Relaxed point defects in Zr3Ge (P42/n)

Each is one defect in a periodic cell, named by the atoms that it adds and removes. Nearby atoms may have rearranged, and its site needn't be the most stable one. Unless it was free, the lattice is the bulk crystal's, which may come from another functional.

One interstitial H atom (Ge16HZr48), relaxed in LDA with the lattice free:
65
Lattice="-0.0037 0.0014 -10.7322 -10.8959 -0.0009 5.3624 0.0021 10.8836 5.3647" pbc="T T T"
Zr -0.774 0.386 -9.361
Zr -5.078 0.752 -6.694
Zr -0.375 4.701 -6.692
Zr -1.837 1.578 -6.531
Zr -3.617 3.874 -6.541
Ge -7.739 0.483 -5.583
Zr -1.205 8.441 -5.541
Zr -6.646 2.993 -5.23
Ge -2.286 5.941 -5.19
Zr -0.764 0.377 -4.015
Zr -4.693 5.067 -4.01
Zr -3.872 1.835 -3.855
Zr -1.579 3.617 -3.855
Zr -7.901 1.198 -2.858
Zr -8.45 4.238 -2.854
Ge -4.96 7.718 -2.901
Ge -0.487 8.607 -2.902
Ge -10.412 2.283 -2.501
Ge -5.937 3.162 -2.504
Zr -2.447 6.638 -2.544
Zr -3.002 9.682 -2.547
Zr -9.303 7.264 -1.569
Zr -7.017 9.052 -1.552
Zr -6.212 5.816 -1.394
Zr -5.072 0.756 -1.326
Zr -0.376 4.676 -1.325
Zr -1.832 1.569 -1.17
Zr -3.616 3.864 -1.172
H -10.114 8.754 -0.414
Ge -7.728 0.489 -0.217
Ge -8.623 4.951 -0.214
Zr -4.25 7.883 -0.18
Zr -1.207 8.44 -0.183
Zr -9.699 2.443 0.138
Zr -6.647 2.999 0.139
Ge -2.28 5.928 0.179
Ge -3.172 10.394 0.178
Zr -7.274 7.002 1.133
Zr -9.031 9.323 1.21
Zr -10.529 6.173 1.312
Zr -5.825 10.129 1.292
Zr -4.683 5.061 1.357
Zr -3.87 1.826 1.512
Zr -1.576 3.61 1.519
Ge -0.491 8.608 2.446
Zr -7.894 1.197 2.507
Zr -8.446 4.235 2.513
Ge -4.958 7.713 2.461
Zr -2.446 6.645 2.821
Zr -3.001 9.681 2.822
Ge -10.409 2.276 2.855
Ge -5.932 3.159 2.862
Zr -9.321 7.268 3.821
Zr -7.017 9.046 3.824
Zr -6.209 5.809 3.971
Zr -10.137 10.508 3.974
Ge -8.615 4.944 5.154
Zr -4.275 7.878 5.182
Zr -9.702 2.436 5.5
Ge -3.167 10.384 5.544
Zr -7.279 7.01 6.502
Zr -9.056 9.308 6.5
Zr -10.522 6.195 6.651
Zr -5.822 10.129 6.659
Zr -10.15 10.52 9.324
